Relaxed crystal structures

MgTa2O6 (Cmmm), relaxed in r2SCAN:
{"group": "Cmmm", "cell": {"a": 6.602, "b": 6.724, "c": 9.301}, "sites": [["Ta", "2a", 0, 0, 0], ["Ta", "4k", 0, 0, 0.3248], ["Ta", "2c", 0.5, 0, 0.5], ["Mg", "4l", 0, 0.5, 0.1569], ["O", "4g", 0.2889, 0, 0], ["O", "8o", 0.2985, 0, 0.3449], ["O", "4j", 0, 0.1981, 0.5], ["O", "8n", 0, 0.1897, 0.173]]}

PtHf2O6 (P42/mnm), relaxed in r2SCAN:
{"group": "P4_2/mnm", "cell": {"a": 4.756, "c": 9.592}, "sites": [["Pt", "2a", 0, 0, 0], ["Hf", "4e", 0, 0, 0.3339], ["O", "4f", 0.2997, 0.2997, 0], ["O", "8j", 0.3092, 0.3092, 0.3367]]}

PbTa2O6 (P4/mmm), relaxed in r2SCAN:
{"group": "P4/mmm", "cell": {"a": 5.611, "c": 3.971}, "sites": [["Pb", "1a", 0, 0, 0], ["Ta", "2e", 0, 0.5, 0.5], ["O", "2f", 0, 0.5, 0], ["O", "4k", 0.2409, 0.2409, 0.5]]}

HgTa2O6 (P42/mnm), relaxed in r2SCAN:
{"group": "P4_2/mnm", "cell": {"a": 4.894, "c": 9.575}, "sites": [["Hg", "2a", 0, 0, 0], ["Ta", "4e", 0, 0, 0.3308], ["O", "4f", 0.3252, 0.3252, 0], ["O", "8j", 0.2814, 0.2814, 0.3031]]}
